Relaxed structures from a DFT study of In on Si's site next to interstitial Si in Si (Fd-3m)

They can include metastable forms, forms that only their symmetry keeps from distorting, and reference structures, such as a clean host or a free molecule. Many lattices were held, and may come from another functional. Learned potentials proposed many of the starting structures, and made any amorphous part.

A supercell with the defect (1 In and 216 Si atoms, net moment 1 μB), relaxed in HSE06:
217
Lattice="16.3327 0 0 0 0 16.3327 0 -16.3327 0" pbc="T T T"
Si 11.568 -15.653 0.684
Si 0.683 -15.65 0.683
Si 6.138 -15.65 0.689
Si 3.406 -12.926 0.684
Si 8.844 -12.932 0.675
Si 14.291 -12.929 0.68
Si 0.683 -10.195 0.689
Si 6.123 -10.21 0.679
Si 11.565 -10.213 0.68
Si 3.401 -7.489 0.675
Si 8.844 -7.489 0.682
Si 14.284 -7.504 0.7
Si 0.68 -4.765 0.684
Si 6.12 -4.768 0.68
Si 11.562 -4.77 0.692
Si 3.404 -2.042 0.68
Si 8.829 -2.049 0.7
Si 14.29 -2.043 0.687
Si 4.771 -14.288 2.04
Si 10.203 -14.289 2.034
Si 15.654 -14.287 2.039
Si 2.045 -11.562 2.04
Si 7.486 -11.569 2.039
Si 12.927 -11.57 2.038
Si 4.764 -8.847 2.039
Si 10.207 -8.848 2.042
Si 15.654 -8.842 2.046
Si 2.044 -6.129 2.034
Si 7.484 -6.126 2.042
Si 12.927 -6.129 2.049
Si 4.763 -3.405 2.038
Si 10.204 -3.405 2.049
Si 15.654 -3.403 2.045
Si 2.046 -0.679 2.039
Si 7.491 -0.679 2.046
Si 12.93 -0.679 2.045
Si 3.412 -15.651 3.392
Si 8.851 -15.651 3.399
Si 14.293 -15.646 3.4
Si 0.682 -12.921 3.392
Si 6.128 -12.927 3.403
Si 11.555 -12.926 3.391
Si 3.405 -10.205 3.403
Si 8.845 -10.208 3.401
Si 14.285 -10.193 3.385
Si 0.682 -7.482 3.399
Si 6.125 -7.488 3.401
Si 11.565 -7.487 3.407
Si 3.407 -4.777 3.391
Si 8.846 -4.768 3.407
Si 14.29 -4.765 3.402
Si 0.686 -2.039 3.399
Si 6.14 -2.047 3.385
Si 11.568 -2.042 3.403
Si 2.054 -14.278 4.746
Si 12.911 -14.289 4.743
Si 15.658 -11.53 4.726
Si 2.043 -3.422 4.743
Si 4.802 -0.675 4.726
Si 7.494 -14.288 4.76
Si 4.767 -11.565 4.762
Si 10.205 -11.568 4.762
Si 2.045 -8.838 4.76
Si 7.486 -8.847 4.763
Si 12.927 -8.847 4.764
Si 4.765 -6.127 4.762
Si 10.207 -6.125 4.768
Si 15.651 -6.129 4.758
Si 7.486 -3.405 4.764
Si 12.929 -3.404 4.761
Si 10.204 -0.681 4.758
Si 15.653 -0.68 4.756
Si 14.23 -12.833 6.036
Si 3.5 -2.103 6.036
Si 6.136 -15.652 6.116
Si 11.556 -15.653 6.116
Si 0.683 -15.65 6.108
Si 3.409 -12.923 6.12
Si 8.851 -12.928 6.126
Si 0.681 -10.196 6.116
Si 6.127 -10.206 6.125
Si 11.554 -10.197 6.123
Si 3.405 -7.482 6.126
Si 8.846 -7.486 6.125
Si 14.289 -7.484 6.123
Si 0.68 -4.776 6.116
Si 6.135 -4.779 6.123
Si 11.57 -4.763 6.125
Si 8.848 -2.043 6.123
Si 14.296 -2.037 6.113
Si 15.621 -14.152 7.368
Si 2.181 -0.712 7.368
Si 4.787 -14.278 7.472
Si 10.209 -14.291 7.488
Si 7.491 -11.564 7.485
Si 2.055 -11.546 7.472
Si 12.908 -11.546 7.489
Si 4.768 -8.842 7.485
Si 10.202 -8.841 7.486
Si 15.652 -8.843 7.483
Si 2.042 -6.123 7.488
Si 7.492 -6.131 7.486
Si 12.929 -6.123 7.486
Si 4.786 -3.425 7.489
Si 10.209 -3.403 7.486
Si 15.646 -3.411 7.458
Si 7.49 -0.681 7.483
Si 12.922 -0.686 7.458
Si 14.253 -15.562 8.72
Si 0.77 -2.08 8.72
Si 0.345 -15.989 8.798
Si 3.445 -15.655 8.823
Si 8.848 -15.652 8.846
Si 0.678 -12.888 8.823
Si 6.132 -12.92 8.847
Si 3.412 -10.201 8.847
Si 8.847 -10.205 8.847
Si 14.289 -10.202 8.844
Si 0.681 -7.485 8.846
Si 6.128 -7.485 8.847
Si 11.564 -7.486 8.848
Si 8.846 -4.768 8.848
Si 14.296 -4.768 8.849
Si 6.131 -2.044 8.844
Si 11.565 -2.037 8.849
Si 11.562 -12.925 8.852
Si 3.408 -4.771 8.852
Si 2.073 -14.26 10.167
Si 7.487 -14.289 10.207
Si 12.939 -14.275 10.212
Si 4.776 -11.557 10.208
Si 10.205 -11.565 10.21
Si 15.653 -11.553 10.207
Si 7.475 -8.858 10.206
Si 2.044 -8.845 10.207
Si 12.927 -8.846 10.208
Si 10.163 -6.169 10.208
Si 4.768 -6.128 10.21
Si 15.651 -6.129 10.209
Si 12.829 -3.504 10.196
Si 2.058 -3.393 10.212
Si 7.487 -3.406 10.208
Si 4.78 -0.679 10.207
Si 10.204 -0.682 10.209
In 15.45 -0.88 10.626
Si 11.574 -15.662 11.564
Si 6.129 -15.648 11.573
Si 3.427 -12.906 11.567
Si 8.85 -12.932 11.57
Si 14.307 -12.92 11.573
Si 0.685 -10.204 11.573
Si 6.124 -10.208 11.57
Si 11.569 -10.209 11.57
Si 3.401 -7.483 11.57
Si 8.82 -7.512 11.575
Si 14.289 -7.488 11.572
Si 0.671 -4.758 11.564
Si 6.123 -4.763 11.57
Si 11.501 -4.832 11.577
Si 3.412 -2.026 11.573
Si 8.845 -2.044 11.572
Si 0.798 -15.534 11.667
Si 13.967 -2.365 11.862
Si 4.765 -14.287 12.929
Si 10.215 -14.295 12.926
Si 2.046 -11.568 12.929
Si 7.485 -11.572 12.929
Si 12.933 -11.57 12.93
Si 10.202 -8.855 12.932
Si 4.761 -8.848 12.929
Si 15.653 -8.846 12.932
Si 2.037 -6.118 12.926
Si 7.477 -6.13 12.932
Si 12.921 -6.139 12.937
Si 4.763 -3.399 12.93
Si 10.193 -3.411 12.937
Si 7.487 -0.68 12.932
Si 15.663 -14.253 12.965
Si 15.642 -3.492 13.019
Si 2.079 -0.67 12.965
Si 12.84 -0.69 13.019
Si 8.849 -15.653 14.292
Si 14.297 -15.662 14.289
Si 3.432 -15.649 14.319
Si 0.684 -12.901 14.319
Si 6.124 -12.931 14.29
Si 11.572 -12.933 14.288
Si 3.402 -10.209 14.29
Si 8.844 -10.214 14.292
Si 14.292 -10.208 14.293
Si 0.68 -7.484 14.292
Si 6.118 -7.489 14.292
Si 11.561 -7.496 14.297
Si 3.4 -4.761 14.288
Si 8.836 -4.772 14.297
Si 0.671 -2.035 14.289
Si 6.125 -2.041 14.293
Si 14.281 -4.829 14.356
Si 11.504 -2.052 14.356
Si 7.486 -14.29 15.647
Si 12.932 -14.296 15.648
Si 4.763 -11.57 15.65
Si 2.042 -8.847 15.647
Si 2.037 -3.401 15.648
Si 2.046 -14.287 15.658
Si 10.207 -11.574 15.65
Si 15.652 -11.551 15.671
Si 12.927 -8.853 15.655
Si 7.484 -8.849 15.651
Si 15.654 -6.163 15.693
Si 4.759 -6.125 15.65
Si 10.205 -6.128 15.655
Si 7.48 -3.406 15.655
Si 12.923 -3.41 15.669
Si 4.782 -0.68 15.671
Si 10.17 -0.679 15.693
Si 15.651 -0.681 15.66
